Relaxed surfaces of BaSiN2 (Cmce)

Miller indices refer to the conventional cell with roughly a = 5.6 Å, b = 11.4 Å, c = 7.6 Å. A slab's termination, or an adsorbate's site, needn't be the most stable one. Unless it was free, the lattice is the bulk crystal's, which may come from another functional.

A (010) slab (8 Ba, 16 N and 8 Si atoms), relaxed in RPBE:
32
Lattice="5.6807 0 0 0 7.6783 0 0 0 25.4615" pbc="T T F"
Ba 2.84 4.2 7.971
Ba 0 7.318 7.971
N 0 4.499 8.632
N 2.84 7.018 8.632
N 1.42 1.92 8.709
N 4.261 1.92 8.709
Si 2.84 1.043 9.207
Si 0 2.796 9.207
Si 0 4.926 10.385
Si 2.84 6.592 10.385
N 2.84 0.608 10.969
N 0 3.232 10.969
N 1.42 5.759 10.952
N 4.261 5.759 10.952
Ba 0 0.518 11.723
Ba 2.84 3.321 11.723
Ba 0 4.357 13.738
Ba 2.84 7.16 13.738
N 1.42 1.92 14.51
N 4.261 1.92 14.51
N 2.84 4.447 14.493
N 0 7.071 14.493
Si 0 1.087 15.076
Si 2.84 2.753 15.076
Si 2.84 4.882 16.254
Si 0 6.635 16.254
N 0 0.66 16.829
N 2.84 3.179 16.829
N 1.42 5.759 16.753
N 4.261 5.759 16.753
Ba 2.84 0.361 17.49
Ba 0 3.479 17.49

A (010) slab with H added as an adsorbate (8 Ba, 1 H, 16 N and 8 Si atoms, net moment 0.1 μB), relaxed in RPBE with the first 18 atoms held:
33
Lattice="5.6807 0 0 0 7.6783 0 0 0 25.4615" pbc="T T F"
Ba 2.84 4.2 6.721
Ba 0 7.318 6.721
N 0 4.499 7.382
N 2.84 7.018 7.382
N 1.42 1.92 7.459
N 4.261 1.92 7.459
Si 2.84 1.043 7.957
Si 0 2.796 7.957
Si 0 4.926 9.135
Si 2.84 6.592 9.135
N 2.84 0.608 9.719
N 0 3.232 9.719
N 1.42 5.759 9.702
N 4.261 5.759 9.702
Ba 0 0.518 10.473
Ba 2.84 3.321 10.473
Ba 0 4.357 12.488
Ba 2.84 7.16 12.488
N 1.42 1.92 13.274
N 4.261 1.918 13.276
N 2.8 4.473 13.332
N 0.043 7.044 13.332
Si 0.007 1.103 13.86
Si 2.834 2.736 13.859
Si 2.907 4.84 15.064
Si 5.618 6.677 15.064
N 5.657 0.685 15.623
N 2.865 3.153 15.623
N 1.422 5.759 15.649
N 4.263 5.757 15.596
Ba 2.924 0.503 16.484
Ba 5.601 3.338 16.484
H 1.423 5.759 16.683

A (010) slab with H added as an adsorbate (8 Ba, 1 H, 16 N and 8 Si atoms, net moment 0.3 μB), relaxed in RPBE with the first 18 atoms held:
33
Lattice="5.6807 0 0 0 7.6783 0 0 0 25.4615" pbc="T T F"
Ba 2.84 4.2 6.721
Ba 0 7.318 6.721
N 0 4.499 7.382
N 2.84 7.018 7.382
N 1.42 1.92 7.459
N 4.261 1.92 7.459
Si 2.84 1.043 7.957
Si 0 2.796 7.957
Si 0 4.926 9.135
Si 2.84 6.592 9.135
N 2.84 0.608 9.719
N 0 3.232 9.719
N 1.42 5.759 9.702
N 4.261 5.759 9.702
Ba 0 0.518 10.473
Ba 2.84 3.321 10.473
Ba 0 4.357 12.488
Ba 2.84 7.16 12.488
N 1.421 1.92 13.166
N 4.261 1.919 13.154
N 2.845 4.423 13.161
N 0 7.094 13.161
Si 5.678 1.111 13.763
Si 2.845 2.728 13.763
Si 2.851 4.864 14.933
Si 5.678 6.653 14.933
N 1.425 5.761 15.374
N 4.266 5.756 15.378
N 0.004 0.669 15.49
N 2.84 3.17 15.49
Ba 2.719 0.488 16.538
Ba 0.129 3.355 16.54
H 1.424 1.921 18.274
